Relaxed point defects in La3Mg4Si4 (Immm)

Each is one defect in a periodic cell, named by the atoms that it adds and removes. Nearby atoms may have rearranged, and its site needn't be the most stable one. Unless it was free, the lattice is the bulk crystal's, which may come from another functional.

One La vacancy (La14Mg20Si20, net moment 2.1 μB), relaxed in r2SCAN:
54
Lattice="0 7.3541 -9.0354 7.552 11.0312 -2.2588 7.552 -11.0312 2.2588" pbc="T T T"
Mg 10.158 8.791 -9.074
Si 7.569 9.765 -9.061
Mg 4.978 8.775 -9.043
Si 3.273 11.081 -9.027
Si 11.829 11.075 -9.041
Si 7.538 12.312 -9.047
Mg 5.005 13.298 -9.016
Mg 10.067 13.39 -9.027
Mg 2.494 5.358 -7.068
La 7.535 -0.025 -6.78
La 9.352 3.622 -6.769
La 5.718 3.678 -6.779
Mg 12.509 5.135 -6.78
La 7.58 7.385 -6.782
Si 10.832 7.419 -6.772
La 5.727 11.003 -6.801
La 9.363 11.052 -6.836
Si 4.375 7.351 -6.747
Mg 10.049 -1.691 -4.815
Mg 4.999 -1.423 -4.553
Mg 10.074 6.018 -4.561
Si 7.509 9.763 -4.578
Si 7.489 12.301 -4.584
Si 7.489 -4.947 -4.451
Si 7.509 -2.409 -4.457
Mg 10.074 1.336 -4.474
Mg 4.979 1.45 -4.517
Si 7.538 2.398 -4.508
La 0.003 3.677 -4.518
Si 3.228 3.677 -4.518
Si 11.795 3.677 -4.518
Si 7.538 4.956 -4.527
Mg 4.979 5.904 -4.519
Mg 4.999 8.777 -4.482
Mg 10.049 9.045 -4.221
Si 10.832 -0.065 -2.264
Si 4.375 0.003 -2.288
La 7.58 -0.031 -2.253
Mg 12.509 2.219 -2.255
La 5.718 3.676 -2.257
La 9.352 3.732 -2.266
La 7.535 7.379 -2.256
La 9.363 -3.698 -2.199
La 5.727 -3.649 -2.234
Mg 2.494 1.996 -1.968
Mg 10.067 -6.036 -0.009
Mg 5.005 -5.943 -0.019
Si 7.538 -4.958 0.012
Si 3.273 -3.727 -0.008
Si 11.829 -3.721 0.006
Si 7.569 -2.411 0.026
Mg 4.978 -1.421 0.008
Mg 10.158 -1.437 0.038
La 13.513 0 0

One Mg vacancy (La15Mg19Si20, net moment 3.3 μB), relaxed in r2SCAN:
54
Lattice="0 7.3541 -9.0354 7.552 11.0312 -2.2588 7.552 -11.0312 2.2588" pbc="T T T"
Si 11.839 11.013 -9.095
Si 3.182 11.052 -9.055
Mg 10.078 13.275 -9.063
La 1.901 7.37 -9.033
Mg 10.18 8.771 -9.044
Si 7.655 9.636 -9.023
Si 7.512 12.184 -9.026
Mg 4.973 13.216 -9.02
La 5.704 10.71 -6.901
La 7.53 0.021 -6.829
La 9.32 3.712 -6.763
La 5.719 3.811 -6.827
La 9.361 10.995 -6.788
La 7.523 14.68 -6.794
Mg 2.543 5.128 -6.718
Mg 12.569 5.101 -6.719
Si 4.303 7.322 -6.654
La 7.578 7.349 -6.699
Si 10.823 7.337 -6.748
Si 7.553 -2.394 -4.556
Mg 4.987 -1.426 -4.562
Mg 4.976 1.437 -4.612
Si 7.527 12.226 -4.558
Si 7.557 -4.907 -4.492
Mg 10.098 -1.436 -4.547
Mg 10.114 1.431 -4.55
Si 7.527 2.411 -4.539
Si 3.224 3.628 -4.507
Si 11.785 3.691 -4.519
Mg 10.14 8.808 -4.504
Si 7.581 9.732 -4.483
Si 7.512 4.901 -4.441
Mg 4.951 5.843 -4.371
Mg 10.095 5.937 -4.447
Mg 5.017 8.723 -4.449
Si 4.303 0.013 -2.352
Mg 12.561 2.194 -2.361
La 7.58 0.014 -2.305
Si 10.826 -0.04 -2.283
Mg 2.493 2.24 -2.277
La 9.331 3.625 -2.25
La 9.346 -3.597 -2.246
La 5.734 -3.537 -2.212
La 7.545 7.312 -2.195
La 5.682 3.353 -2.1
Mg 4.981 -5.909 -0.022
Mg 10.081 -5.908 0
Si 7.518 -4.883 -0.017
Si 3.277 -3.605 0.029
Si 7.562 -2.298 0.011
Mg 10.122 -1.414 0.025
Mg 5.149 -0.94 0.006
La 13.315 -0.018 -0.002
Si 11.813 -3.649 0.059

One Si vacancy (La15Mg20Si19, net moment 2.9 μB), relaxed in r2SCAN:
54
Lattice="0 7.3541 -9.0354 7.552 11.0312 -2.2588 7.552 -11.0312 2.2588" pbc="T T T"
Mg 10.101 13.279 -9.064
Mg 10.101 8.783 -9.007
Mg 4.862 8.859 -9.029
Si 7.484 9.764 -9.031
Si 11.86 11.031 -9.035
Si 7.484 12.298 -9.04
Mg 4.862 13.203 -9.042
La 7.619 0 -6.777
La 5.748 3.709 -6.774
La 9.365 3.77 -6.769
Mg 2.572 5.095 -6.751
Mg 12.587 5.061 -6.759
Si 4.295 7.345 -6.77
Si 10.829 7.31 -6.769
La 7.551 7.359 -6.774
La 9.342 11.059 -6.795
La 5.72 11.052 -6.73
Mg 10.116 -1.426 -4.609
Mg 10.117 1.427 -4.605
Mg 10.121 8.782 -4.568
Si 7.559 -4.968 -4.499
Si 7.566 -2.444 -4.536
Mg 5.015 -1.445 -4.532
Mg 5.014 1.42 -4.548
Si 7.564 2.44 -4.537
La 0.017 3.669 -4.492
Si 3.253 3.655 -4.535
Si 11.86 3.67 -4.492
Si 7.548 4.954 -4.497
Mg 4.988 5.924 -4.513
Mg 10.121 5.926 -4.468
Mg 4.988 8.785 -4.523
Si 7.548 9.755 -4.539
Si 7.564 12.268 -4.498
La 5.762 -3.677 -2.259
La 9.371 -3.677 -2.259
Si 4.308 0.007 -2.285
La 7.569 0.008 -2.285
La 5.72 3.656 -2.305
La 7.551 7.35 -2.262
Si 10.805 0.022 -2.242
Mg 2.565 2.25 -2.171
Mg 12.566 2.257 -2.228
La 9.342 3.649 -2.241
Mg 5.015 -5.909 0.015
Si 7.566 -4.91 0.018
Si 11.847 -3.668 -0.007
Si 3.277 -3.633 -0.007
Si 7.559 -2.386 -0.019
Mg 5.034 -1.384 -0.018
Mg 10.124 -1.418 -0.026
La 1.813 -0.093 -0.008
La 13.3 -0.031 -0.003
Mg 10.116 -5.928 0.091
